Relaxed structures from a DFT study of interstitial O near the interface of amorphous Al2O3 on amorphous InGaZnO4

They can include metastable forms and reference structures, such as a clean host or a free molecule. Learned potentials proposed many of the starting structures, and made any amorphous part.

A periodic cell (Al104Ga40In40O317Zn40), relaxed in HSE06:
541
Lattice="11 11 0 -11 11 0 0 0 25.6374" pbc="T T T"
O -3.421 9.465 0.213
O 7.579 9.461 0.214
O 0.263 9.905 0.227
O 0.264 20.906 0.229
Ga -2.694 3.754 0.304
Ga -2.692 14.752 0.298
In 2.585 3.948 0.484
In 2.587 14.948 0.481
O -5.299 7.197 0.641
O 5.701 7.192 0.639
Zn -4.082 11.228 0.655
Zn 6.917 11.223 0.656
Zn -7.452 11.544 0.667
Zn 3.547 11.542 0.664
In -1.594 9.071 1.042
In -1.592 20.072 1.041
Ga -5.312 5.31 1.061
O -2.018 5.326 1.082
In -0.046 6.132 1.147
In -7.421 7.517 1.058
In 3.578 7.516 1.058
O 1.391 7.708 1.11
Ga -5.313 16.307 1.062
O -2.015 16.325 1.074
In -0.043 17.13 1.141
O 1.392 18.708 1.111
O -5.161 14.221 1.168
O 5.839 14.22 1.166
O 3.835 5.396 1.278
O 3.836 16.396 1.275
O -1.916 2.681 1.608
Zn -0.007 2.883 1.617
O -7.661 9.809 1.582
O 3.336 9.809 1.58
O -7.94 13.207 1.632
O 3.057 13.207 1.629
O -1.916 13.681 1.606
Zn -0.007 13.881 1.608
O 0.389 0.953 1.724
O 0.389 11.952 1.72
Zn -9.539 9.64 1.82
Zn 1.459 9.64 1.819
O 0.919 4.472 2.177
O 0.921 15.468 2.173
O -5.189 11.286 2.322
O 5.807 11.283 2.318
O -1.346 7.533 2.513
O -2.2 10.564 2.47
O 8.8 10.565 2.47
O -1.349 18.532 2.508
Ga -5.191 13.107 2.564
Ga 5.806 13.103 2.559
O -4.626 5.564 2.849
Zn -2.563 5.801 2.934
O -4.624 16.562 2.851
Zn -2.56 16.798 2.925
O -6.714 7.697 3.066
O 4.287 7.699 3.064
Ga -0.635 11.287 3.076
Ga 10.364 11.287 3.08
Ga -8.156 13.015 3.43
Ga 2.841 13.016 3.426
Zn -2.154 2.857 3.512
O 0.403 9.719 3.484
In -6.738 9.873 3.466
In 4.262 9.875 3.463
Zn -2.149 13.855 3.511
O 0.402 20.717 3.481
O 1.063 6.71 3.699
O 1.056 17.706 3.693
O 7.16 13.048 3.807
O -3.837 13.052 3.811
Ga -0.254 7.969 3.943
O -6.401 13.661 3.877
O 4.596 13.66 3.871
Ga -0.259 18.967 3.939
Ga 1.348 4.867 3.961
Zn -6.011 15.674 3.973
Zn 4.99 15.669 3.965
Ga 1.344 15.864 3.958
In -3.63 10.907 4.117
In 7.375 10.906 4.122
O -8.103 11.343 4.128
O 2.898 11.345 4.127
O 1.633 2.999 4.348
O -1.703 4.544 4.262
Zn 2.884 7.104 4.261
In -4.998 7.323 4.281
In 6.014 7.328 4.267
O -1.697 15.546 4.254
Zn 2.873 18.107 4.252
O -4.98 9.382 4.402
O 6.021 9.384 4.398
O 1.633 13.999 4.353
O -0.893 1.45 4.481
O -0.89 12.449 4.477
O 3.203 5.169 4.561
O 3.205 16.173 4.552
O -3.117 6.893 4.989
Zn -9.404 10.169 5.03
Zn 1.6 10.175 5.029
O -3.109 17.902 4.989
O -8.043 8.819 5.116
O 2.956 8.822 5.115
O -2.267 10.07 5.49
O 8.743 10.073 5.49
Ga -5.31 13.406 5.506
Ga 5.693 13.405 5.498
O -4.838 15.208 5.522
O 6.161 15.205 5.514
Zn 0.116 2.949 5.651
O -0.391 8.105 5.735
Zn 0.125 13.952 5.665
O -0.382 19.108 5.73
O 0.843 4.905 5.878
In -2.769 5 5.949
O -4.437 11.877 5.931
O 6.56 11.875 5.928
O 0.852 15.909 5.88
In -2.758 16.01 5.941
O -5.96 6.833 6.115
O 5.041 6.836 6.091
In 2.769 4.026 6.373
In 2.784 15.04 6.364
In -2.366 8.223 6.545
In -1.245 11.535 6.476
In 9.762 11.537 6.487
O -6.869 13.323 6.585
O 4.13 13.331 6.576
In -2.352 19.231 6.554
Zn 0.258 6.534 6.715
O -10.195 10.728 6.718
O 0.802 10.735 6.718
Zn 0.272 17.544 6.715
In -7.156 8.284 6.925
In 3.866 8.296 6.913
O -1.288 2.608 7.028
O -1.263 13.589 7.035
Zn -8.263 11.936 7.096
Zn 2.742 11.942 7.087
O 1.474 2.516 7.161
O 1.493 13.533 7.174
O -6.856 10.381 7.277
O 4.134 10.399 7.262
Zn -5.38 16.386 7.348
Zn -5.384 5.392 7.377
O -1.631 6.309 7.367
O -1.62 17.31 7.352
O 1.706 7.697 7.604
In -4.64 10.808 7.648
O 1.715 18.7 7.614
In 6.362 10.821 7.656
O -3.59 4.435 7.774
O -3.955 8.803 7.78
O 7.051 8.818 7.78
O -3.564 15.422 7.767
Ga 0.805 9.313 7.918
Ga 0.806 20.315 7.929
O 3.976 4.497 7.99
O 3.971 15.497 8.002
O -2.578 11.426 8.142
O 8.426 11.427 8.14
In -2.914 13.561 8.501
In 8.057 13.557 8.511
O 6.06 12.896 8.649
Ga -6.604 13.722 8.571
Ga 4.39 13.721 8.559
O -0.884 9.092 8.657
O -4.929 12.903 8.665
O -0.881 20.055 8.652
In 0.181 3 8.766
In 0.256 14.027 8.797
Zn -2.471 5.511 9.013
O -6.82 8.319 9.017
O 4.204 8.339 8.994
Zn -2.463 16.525 8.995
O -7.669 12.157 9.092
O 3.319 12.163 9.097
O 5.92 6.111 9.222
Ga -7.123 10.218 9.17
Ga 3.877 10.226 9.152
O -5.103 6.101 9.275
O 1.969 9.767 9.345
O -9.031 9.778 9.35
O -0.042 1.074 9.512
O -1.61 3.786 9.644
Zn 2.223 7.574 9.551
In -4.721 8.129 9.616
In 6.3 8.136 9.614
O -0.039 12.125 9.588
O -1.548 14.809 9.617
Zn 2.243 18.606 9.589
O 5.686 10.388 9.75
O -5.294 10.354 9.751
O 1.548 3.945 9.959
In -1.637 10.937 9.971
In 9.362 10.913 9.976
O 1.658 14.911 10.018
Ga -1.067 7.941 10.147
Zn -9.329 11.537 10.13
Zn 1.669 11.512 10.139
O -2.712 7.074 10.221
O -2.69 18.063 10.211
Ga -1.027 18.905 10.159
Ga 4.686 5.326 10.328
O 0.419 6.939 10.371
O 4.485 14.429 10.376
O -6.577 14.474 10.372
Ga 4.679 16.284 10.367
O 0.477 17.93 10.406
Zn -4.838 12.204 10.528
Zn 6.107 12.218 10.546
O -2.893 12.527 10.585
O 8.06 12.466 10.582
O 3.236 6.484 10.721
O 3.201 17.42 10.77
Ga 2.757 3.123 11.16
Ga 2.835 14.03 11.207
O -1.27 9.401 11.323
O -1.239 20.378 11.311
In 0.923 5.306 11.561
In 1.192 16.347 11.622
O 2.162 12.413 11.723
O -8.852 12.483 11.694
In -1.738 13.885 11.676
In -1.893 2.794 11.774
O -7.64 9.322 11.847
Ga 4.234 7.578 11.917
O 5.896 8.535 11.926
O 3.36 9.364 11.892
O -5.574 5.915 12.029
O 5.43 5.969 11.967
Zn -3.48 6.286 11.986
Ga -6.787 7.493 11.998
O -5.115 8.462 11.98
Zn -3.498 17.257 11.966
O -5.722 12.108 12.187
O 5.233 12.219 12.239
O -0.138 3.625 12.287
O 0.025 14.661 12.28
O -2.902 4.534 12.411
Zn -6.012 10.261 12.387
Zn 4.976 10.339 12.446
O -2.749 15.56 12.399
O 2.579 4.37 12.457
O 2.834 15.269 12.535
O -0.879 1.044 12.799
O -0.908 12.145 12.84
Ga 0.939 1.277 13.056
Ga -1.22 8.967 13.128
Ga 0.934 12.269 13.078
Ga -1.207 19.95 13.116
O -2.703 7.775 13.221
O -2.702 18.775 13.173
Ga -8.719 9.103 13.35
Zn 3.943 5.248 13.395
O 0.531 8.269 13.439
Ga 2.252 9.1 13.35
O 3.353 7.285 13.506
Zn 4.354 15.891 13.456
O 3.265 18.344 13.537
O 0.539 19.282 13.462
O 0.375 5.633 13.628
Ga 6.696 8.433 13.744
Ga -5.112 12.927 13.664
Ga 5.932 13.03 13.693
O 7.783 13.175 13.727
O -5.907 14.608 13.707
O 0.565 16.625 13.669
Ga -4.31 8.447 13.793
O -3.333 13.303 13.847
O 1.52 10.744 13.929
O -9.43 10.767 13.91
Al 0.017 3.98 14.075
Al -3.256 4.064 14.071
O -4.74 10.198 14.1
O 6.239 10.174 14.081
O 5.874 14.829 14.052
Al 0.147 14.976 14.074
Al -3.05 15.133 14.08
O -4.875 15.481 14.148
O 0.989 2.527 14.354
O 1.084 13.515 14.363
O 9.492 9.942 14.612
O -1.506 9.975 14.616
Al 0.579 6.962 14.666
Al 0.65 17.985 14.695
In -1.727 12.141 14.813
In 9.311 12.078 14.794
O -1.594 3.748 14.872
O -1.46 14.689 14.858
O -3.52 5.591 15.048
O -7.89 9.228 15.126
O 3.09 9.191 15.091
O -3.279 16.627 15.102
O -5.256 7.614 15.239
O 5.798 7.552 15.195
Al -7.345 7.507 15.344
O 4.118 5.7 15.42
Al 3.644 7.482 15.359
O -5.687 12.437 15.388
O 5.34 12.441 15.382
O 4.148 16.699 15.367
Al -5.09 16.607 15.644
O 1.954 6.745 15.692
O -0.82 7.26 15.667
Al 1.955 10.43 15.666
Al -9.039 10.457 15.657
Al -4.804 10.937 15.704
Al 6.199 10.915 15.681
O -0.746 18.276 15.708
Al -5.153 5.688 15.839
O 1.996 17.764 15.769
O 3.048 3.408 15.893
O 3.116 14.404 15.865
Al 1.401 2.531 16.104
O 0.645 4.273 16.1
Al 2.454 5.052 16.128
Al -2.39 6.515 16.108
Al -1.175 9.004 16.078
Al 1.46 13.515 16.113
O 0.716 15.261 16.113
Al 2.486 16.046 16.118
Al -1.147 20.011 16.085
O 7.833 11.328 16.219
O -3.166 11.354 16.234
Al -2.294 17.544 16.215
O -8.749 12.011 16.329
O 2.292 11.985 16.322
O -2.827 8.288 16.376
O 8.221 8.296 16.429
O 0.477 9.666 16.389
Al -6.41 13.763 16.413
Al 4.634 13.754 16.429
O 0.483 20.707 16.39
O -0.463 1.87 16.494
O -0.413 12.862 16.516
Al -1.173 3.57 16.686
Al -1.112 14.566 16.705
O -5.207 15.067 16.725
O 5.543 9.713 16.778
O -5.464 9.763 16.82
O 5.77 15.106 16.795
Al -4.499 8.227 16.947
Al 6.524 8.171 16.916
O -2.071 5.137 17.211
O -7.02 7.669 17.311
O 3.949 7.661 17.297
O -2.869 13.834 17.264
O 8.081 13.796 17.277
O -1.975 16.131 17.263
O -4.255 17.348 17.335
O -4.312 6.402 17.363
Al -3.702 4.308 17.644
Al -3.693 15.359 17.595
O 2.75 10.144 17.699
O -8.259 10.179 17.715
Al 7.908 12.137 17.786
Al -3.082 12.183 17.796
O 2.498 5.23 17.888
Al -6.807 9.318 17.864
Al 4.216 9.298 17.857
O -6.696 12.943 17.938
O 4.335 12.919 17.938
O 2.55 16.211 17.885
O 1.537 2.589 18.084
Al 0.998 9.577 18.093
O 1.591 13.57 18.078
Al 1.003 20.596 18.096
Al 2.67 12.04 18.154
Al -8.357 12.069 18.158
Al 2.745 17.88 18.346
Al 2.743 6.882 18.365
O -0.68 3.517 18.518
O -0.614 14.508 18.53
Al -0.11 1.791 18.646
O 1.379 7.944 18.583
O -0.804 9.096 18.569
O 6.497 11.501 18.649
Al -0.077 12.776 18.626
O 1.393 18.958 18.572
O -0.784 20.099 18.575
Al 1.14 4.309 18.66
O -4.275 8.494 18.73
O 6.699 8.452 18.711
O -4.497 11.55 18.656
Al 1.186 15.295 18.662
O -10.123 11.214 18.849
O 0.893 11.196 18.839
O -1.656 11.817 18.763
O 9.331 11.806 18.766
O 0.11 5.752 18.914
O 0.163 16.749 18.945
Al -3.783 17.756 19.145
Al -1.544 5.053 19.224
Al -3.796 6.787 19.159
Al -1.51 16.046 19.205
O -3.535 4.749 19.346
O -2.06 6.84 19.333
Al -0.306 7.442 19.287
O -3.533 15.746 19.326
O -2.038 17.836 19.308
Al -0.283 18.444 19.284
Al -5.873 12.519 19.474
Al 5.141 12.492 19.481
O 4.556 9.341 19.642
O -6.448 9.357 19.645
Al -1.512 10.307 19.658
Al 9.497 10.298 19.661
Al 6.389 9.941 19.791
Al -4.616 9.975 19.799
O -7.65 11.9 19.896
O 3.369 11.871 19.889
O 3.479 6.736 19.962
O 3.475 17.744 19.956
O 1.875 4.252 20.36
O -5.043 6.391 20.366
O 5.965 6.381 20.361
O 0.475 12.908 20.448
O 1.911 15.231 20.359
O 0.448 1.923 20.459
O 8.005 10.132 20.494
O -3.001 10.171 20.506
O -5.006 13.806 20.462
O 5.999 13.798 20.459
Al -6.147 7.772 20.745
Al 4.863 7.758 20.746
Al -10.03 11.21 20.73
Al 0.977 11.196 20.725
Al -4.831 15.621 20.785
Al 6.159 15.623 20.798
O -8.934 9.771 20.861
O 2.068 9.757 20.859
Al -7.245 10.481 20.947
O 5.595 11.345 20.888
O -5.422 11.359 20.884
O -1.233 15.715 20.942
O -1.233 4.712 20.951
O 0.106 7.478 21.014
Al 3.762 10.455 20.951
O 0.104 18.494 21.015
Al 2.957 5.475 21.07
O -0.555 10.373 21.09
Al 2.963 16.477 21.064
O -0.56 21.385 21.099
Al 1.301 3.003 21.483
O -4.796 8.791 21.462
O 6.208 8.778 21.463
Al 1.312 13.994 21.479
O 4.381 4.57 21.645
O 4.388 15.571 21.648
Al 0.061 5.781 21.811
Al 1.664 8.172 21.776
Al -4.395 12.666 21.815
Al 6.61 12.66 21.817
Al 0.059 16.786 21.797
Al 1.665 19.179 21.774
O -7.385 8.249 22.007
O 3.623 8.252 22.003
Al -3.403 9.622 22.133
Al 7.601 9.613 22.131
O 1.826 17.285 22.144
O 1.83 6.288 22.156
O -2.733 13.345 22.247
O -3.81 4.852 22.312
O 8.268 13.345 22.252
O -3.807 15.85 22.306
Al -2.124 4.199 22.398
Al -2.121 15.198 22.389
O -10.004 11.476 22.543
O 1 11.465 22.539
O 2.697 13.448 22.509
O -8.309 13.457 22.509
O 0.439 3.982 22.638
O 0.44 14.974 22.627
O -7.133 10.941 22.755
O 3.872 10.932 22.754
Al -0.391 10.239 22.873
Al -6.851 14.36 22.913
Al 4.152 14.355 22.913
Al -0.391 21.242 22.879
O -1.939 9.076 22.987
O 9.063 9.074 22.991
O -3.999 11.109 23.005
O 7.009 11.103 23.005
O -1.209 5.938 23.091
O -5.389 13.386 23.128
O 5.614 13.381 23.127
O -1.204 16.936 23.085
O 0.765 8.855 23.275
Al 2.47 11.845 23.305
Al -8.533 11.854 23.309
O 0.769 19.862 23.277
O -5.959 6.462 23.607
O 5.043 6.46 23.602
Al -6.847 7.925 23.63
Al 4.154 7.923 23.629
Al -4.417 5.762 23.712
Al -5.644 10.846 23.722
Al 5.361 10.841 23.72
Al -4.416 16.758 23.707
Al -1.715 7.462 23.756
Al -1.711 18.458 23.754
Al -2.301 12.721 23.863
Al 8.699 12.72 23.868
O -1.686 3.542 24.203
O -3.412 7.165 24.186
O -5.632 9.14 24.239
O 5.372 9.136 24.238
O -1.009 11.528 24.176
O 9.991 11.529 24.184
O -1.684 14.541 24.197
O -3.409 18.159 24.185
Al 0.1 3.925 24.328
Al 0.103 14.923 24.317
O -6.934 14.474 24.678
O 4.07 14.473 24.677
O 2.836 8.055 24.758
O 2.835 19.055 24.76
Al 1.045 8.393 25.006
O -8.859 11.527 24.964
O 2.141 11.523 24.961
Al -5.282 13.644 25.02
Al 5.718 13.639 25.02
Al 1.046 19.395 25.006
O -4.302 4.617 25.105
O -4.305 15.612 25.101
O 1.002 5.124 25.219
O -0.731 7.659 25.222
Al -4.443 8.22 25.181
Al 6.56 8.214 25.18
O -5.803 11.811 25.217
O 5.198 11.807 25.214
O -3.495 12.958 25.174
O 7.503 12.956 25.177
O 1.005 16.12 25.212
O -0.727 18.658 25.22
O 0.575 2.563 25.331
O 0.574 13.56 25.323
Al 0.434 0.737 25.493
Al 0.434 11.735 25.487
